Relaxed structures: I-42d AgGaS2(110) on P-3m1 ZrSe2(0001)

2 cells of AgGaS2(110) on 7 of ZrSe2(0001), with [1-11] along [1-100]; the film is strained by +4.3% and +0.1% in the plane and −2.1% along its normal. The learned potential PET-MAD placed the film on the substrate, for up to three pairs of terminations. DFT then relaxed up to 6 Å on each side of the interface, with the rest of the substrate held and the rest of the film rigid, and the same atoms of each slab alone.

The interface (22 Ag, 22 Ga, 44 S, 56 Se and 28 Zr atoms), relaxed in r2SCAN+rVV10:
172
Lattice="0 6.5747 0 -13.2856 -3.2873 0 0 0 60.48" pbc="T T F"
Se -11.386 -2.192 7.656
Se -13.284 1.095 7.656
Se -9.488 1.095 7.656
Se -5.692 1.095 7.656
Se -1.896 1.095 7.656
Se -7.59 4.383 7.656
Se -3.795 4.383 7.656
Zr -11.393 -0.009 9.219
Zr -7.597 -0.009 9.219
Zr -3.801 -0.009 9.219
Zr -9.495 3.279 9.219
Zr -5.699 3.279 9.219
Zr -1.903 3.279 9.219
Zr -0.005 6.566 9.219
Se -9.491 -1.095 10.776
Se -5.695 -1.095 10.776
Se -11.389 2.193 10.776
Se -7.593 2.193 10.776
Se -3.797 2.193 10.776
Se -0.001 2.193 10.776
Se -1.899 5.48 10.776
Se -11.388 -2.192 13.795
Se -9.49 1.096 13.795
Se -5.694 1.096 13.795
Se -1.898 1.096 13.795
Se -7.592 4.383 13.795
Se -3.796 4.383 13.795
Se 0 4.383 13.795
Zr -11.388 0 15.362
Zr -7.592 0 15.362
Zr -3.796 0 15.362
Zr 0 0 15.362
Zr -9.49 3.287 15.362
Zr -5.694 3.287 15.362
Zr -1.898 3.287 15.362
Se -9.49 -1.096 16.93
Se -5.694 -1.096 16.93
Se -11.388 2.192 16.93
Se -7.592 2.192 16.93
Se -3.796 2.192 16.93
Se 0 2.192 16.93
Se -1.898 5.479 16.93
Se -11.388 -2.192 19.987
Se -9.49 1.096 19.987
Se -5.694 1.096 19.987
Se -1.898 1.096 19.987
Se -7.592 4.383 19.987
Se -3.796 4.383 19.987
Se 0 4.383 19.987
Zr -11.388 0 21.555
Zr -7.592 0 21.555
Zr -3.796 0 21.555
Zr 0 0 21.555
Zr -9.49 3.287 21.555
Zr -5.694 3.287 21.555
Zr -1.898 3.287 21.555
Se -9.49 -1.096 23.122
Se -5.694 -1.096 23.122
Se -11.388 2.192 23.122
Se -7.592 2.192 23.122
Se -3.796 2.192 23.122
Se 0 2.192 23.122
Se -1.898 5.479 23.122
Se -9.504 1.082 26.105
Se -5.652 1.078 26.103
Se -7.57 4.354 26.088
Se -3.755 4.362 26.144
Se -11.416 -2.206 26.159
Se -1.861 1.075 26.179
Se 0.001 4.375 26.185
Zr -7.573 -0.013 27.626
Zr -11.368 -0.01 27.714
Zr -3.785 -0.025 27.708
Zr -9.477 3.278 27.663
Zr -5.68 3.268 27.672
Zr -1.893 3.256 27.746
Zr -13.271 3.261 27.775
Se -9.432 -1.114 29.202
Se -5.708 -1.111 29.236
Se -7.583 2.17 29.213
Se -13.262 -1.1 29.321
Se -11.336 2.174 29.299
Se -3.811 2.161 29.268
Se -1.908 5.459 29.316
S -10.708 -0.822 32.128
S -4.046 4.128 32.091
S -0.317 0.097 32.583
S -6.938 1.727 32.603
Ag -2.767 -0.453 32.841
Ag -9.395 1.166 32.844
Ga -12.646 -1.187 33
Ga -5.958 3.728 33.01
Ag -9.827 -1.7 34.282
S -7.188 -1.527 34.346
Ag -3.211 3.245 34.261
S -0.574 3.423 34.345
Ga -6.36 0.614 34.501
Ga -13.013 2.27 34.481
S -10.713 2.442 34.646
S -4.064 0.808 34.658
S -0.732 -0.033 36.308
S -7.383 1.602 36.313
Ag -12.93 -0.972 36.491
Ga -3.032 -0.153 36.461
Ga -9.687 1.49 36.456
Ag -6.282 3.942 36.505
S -10.391 -0.691 36.588
S -3.742 4.242 36.586
S -3.762 0.957 38.317
S -10.405 2.601 38.317
Ag -6.302 0.659 38.416
Ag -12.945 2.303 38.416
Ga -9.689 -1.803 38.466
Ga -3.046 3.128 38.466
S -7.383 -1.68 38.601
S -0.74 3.251 38.601
S -10.703 -0.851 40.288
S -4.06 4.08 40.288
Ga -13.008 -0.983 40.426
Ga -6.365 3.948 40.426
Ag -2.978 -0.154 40.469
Ag -9.621 1.49 40.469
S -0.437 0.133 40.571
S -7.08 1.776 40.571
S -7.083 -1.509 42.288
S -0.441 3.422 42.288
Ag -9.623 -1.807 42.386
Ga -6.367 0.662 42.436
Ga -13.01 2.306 42.436
Ag -2.981 3.124 42.386
S -4.061 0.786 42.572
S -10.704 2.43 42.572
S -0.739 -0.029 44.259
S -7.382 1.614 44.259
Ag -12.942 -0.976 44.439
Ga -3.044 -0.161 44.397
Ga -9.687 1.483 44.397
Ag -6.299 3.955 44.439
S -10.402 -0.689 44.542
S -3.759 4.242 44.542
S -3.762 0.957 46.259
S -10.405 2.601 46.259
Ga -9.689 -1.803 46.407
Ag -6.302 0.659 46.357
Ag -12.945 2.303 46.357
Ga -3.046 3.128 46.407
S -7.383 -1.68 46.543
S -0.74 3.251 46.543
S -10.706 -0.839 48.238
S -4.063 4.092 48.238
Ga -13.022 -0.977 48.369
Ag -2.933 -0.152 48.42
Ag -9.576 1.492 48.42
Ga -6.379 3.954 48.369
S -0.401 0.124 48.508
S -7.044 1.767 48.508
S -7.134 -1.486 50.202
S -0.491 3.445 50.202
Ga -6.306 0.651 50.391
Ga -12.949 2.295 50.391
Ag -9.754 -1.527 50.521
S -4 0.886 50.52
S -10.643 2.529 50.52
Ag -3.111 3.404 50.521
Ga -2.845 -0.568 51.812
Ga -9.488 1.075 51.812
Ag -12.512 -1.182 51.91
Ag -5.87 3.749 51.91
S -0.676 -0.059 52.189
S -7.319 1.584 52.189
S -10.305 -0.646 52.833
S -3.663 4.285 52.833

The strained slab of I-42d AgGaS2(110) alone (22 Ag, 22 Ga and 44 S atoms), relaxed in r2SCAN+rVV10:
88
Lattice="0 6.5747 0 -13.2856 -3.2873 0 0 0 34.56" pbc="T T F"
S -10.713 -0.845 6.875
S -4.071 4.088 6.874
S -0.343 0.085 7.463
S -6.986 1.728 7.464
Ag -2.803 -0.551 7.795
Ag -9.445 1.092 7.794
Ga -12.602 -1.222 7.852
Ga -5.96 3.71 7.853
Ag -9.841 -1.671 9.076
Ag -3.197 3.26 9.074
S -7.177 -1.538 9.202
S -0.534 3.393 9.201
Ga -6.369 0.611 9.344
Ga -13.012 2.254 9.344
S -4.072 0.822 9.524
S -10.715 2.465 9.523
S -0.735 -0.046 11.169
S -7.378 1.598 11.169
Ga -3.035 -0.157 11.317
Ga -9.678 1.486 11.317
Ag -12.916 -0.994 11.366
S -10.374 -0.7 11.429
Ag -6.272 3.937 11.366
S -3.731 4.231 11.429
S -3.76 0.952 13.173
S -10.403 2.596 13.173
Ga -9.687 -1.808 13.321
Ag -6.301 0.654 13.271
Ag -12.943 2.298 13.271
Ga -3.045 3.123 13.321
S -7.381 -1.684 13.457
S -0.738 3.247 13.457
S -10.702 -0.856 15.144
S -4.059 4.075 15.144
Ga -13.007 -0.988 15.282
Ag -2.976 -0.158 15.324
Ag -9.619 1.485 15.324
Ga -6.364 3.943 15.282
S -0.436 0.128 15.427
S -7.079 1.772 15.427
S -7.082 -1.513 17.144
S -0.439 3.418 17.144
Ag -9.622 -1.811 17.242
Ag -2.979 3.12 17.242
Ga -6.366 0.658 17.292
Ga -13.009 2.302 17.292
S -4.06 0.781 17.428
S -10.703 2.425 17.428
S -0.737 -0.034 19.115
S -7.38 1.61 19.115
Ag -12.941 -0.98 19.295
Ga -3.043 -0.166 19.252
Ga -9.685 1.478 19.252
Ag -6.298 3.951 19.295
S -10.4 -0.694 19.398
S -3.757 4.237 19.398
S -3.76 0.952 21.115
S -10.403 2.596 21.115
Ag -6.301 0.654 21.213
Ag -12.943 2.298 21.213
Ga -9.687 -1.808 21.263
Ga -3.045 3.123 21.263
S -7.381 -1.684 21.399
S -0.738 3.247 21.399
S -10.704 -0.844 23.093
S -4.061 4.087 23.093
Ga -13.021 -0.982 23.225
Ga -6.378 3.949 23.225
Ag -2.932 -0.156 23.276
Ag -9.574 1.487 23.276
S -0.4 0.119 23.364
S -7.042 1.763 23.364
S -7.132 -1.49 25.057
S -0.49 3.441 25.057
Ga -6.305 0.647 25.247
Ga -12.948 2.29 25.247
Ag -9.752 -1.531 25.377
S -3.999 0.881 25.376
S -10.641 2.525 25.376
Ag -3.109 3.4 25.377
Ga -2.844 -0.573 26.668
Ga -9.487 1.07 26.668
Ag -12.511 -1.187 26.766
Ag -5.868 3.744 26.766
S -0.675 -0.064 27.045
S -7.318 1.58 27.045
S -10.304 -0.651 27.689
S -3.661 4.28 27.689
